Relaxed surfaces of AgCd2BS4 (I-42m)

Miller indices refer to the conventional cell with roughly a = 5.6 Å, c = 10.5 Å. A slab's termination, or an adsorbate's site, needn't be the most stable one. Unless it was free, the lattice is the bulk crystal's, which may come from another functional.

A (102) slab (9 Ag, 9 B, 18 Cd and 36 S atoms), relaxed in r2SCAN with the first 24 atoms held:
72
Lattice="5.6763 0 0 0 15.2915 0 0 0 30.2847" pbc="T T F"
S 1.694 8.841 12.904
Cd 0 3.04 13.241
Ag 0 6.863 13.241
Cd 0 10.686 13.241
S 1.144 12.939 13.209
B 0 14.509 13.241
S 1.144 0.787 13.273
S 1.694 4.885 13.578
S 4.532 14.38 14.806
Cd 2.838 0.933 15.142
S 3.982 3.187 15.111
B 2.838 4.756 15.142
Cd 2.838 8.579 15.142
Ag 2.838 12.402 15.142
S 3.982 6.326 15.174
S 4.532 10.424 15.479
S 1.694 4.627 16.707
Ag 0 2.649 17.044
Cd 0 6.472 17.044
S 1.144 8.725 17.012
B 0 10.295 17.044
Cd 0 14.118 17.044
S 1.144 11.865 17.075
S 1.694 0.671 17.38
S 4.409 7.458 7.04
S 4.188 11.725 7.41
S 4.028 14.742 7.543
S 4.829 3.501 7.743
Cd 3.323 9.434 7.914
Ag 3.187 5.505 7.954
B 3.276 13.142 8.057
Cd 3.199 1.765 8.173
S 1.758 12.989 9.086
Cd 5.575 7.208 9.207
B 0.057 3.472 9.406
Ag 0.006 10.93 9.388
Cd 0.128 14.912 9.372
S 1.202 5.037 9.458
S 1.194 1.862 9.569
S 1.678 9.046 9.77
S 4.565 3.375 10.99
S 4.036 7.448 11.301
B 2.829 8.963 11.34
Ag 2.972 1.318 11.43
Cd 2.856 5.227 11.356
S 3.971 10.553 11.365
Cd 2.85 12.797 11.402
S 4.585 14.613 11.626
S 4.585 10.191 18.658
B 2.829 0.55 18.944
Cd 2.856 4.285 18.929
Ag 2.972 8.195 18.855
Cd 2.85 12.007 18.883
S 3.971 14.251 18.92
S 4.036 2.064 18.984
S 4.565 6.137 19.295
S 1.678 0.466 20.515
S 1.194 7.65 20.716
S 1.202 4.476 20.827
B 0.057 6.041 20.878
Cd 0.128 9.892 20.913
Ag 0.006 13.874 20.897
Cd 5.575 2.305 21.078
S 1.758 11.815 21.198
Cd 3.199 7.748 22.112
B 3.276 11.662 22.228
Ag 3.187 4.008 22.331
Cd 3.323 0.078 22.371
S 4.829 6.012 22.541
S 4.028 10.062 22.742
S 4.188 13.079 22.875
S 4.409 2.054 23.244
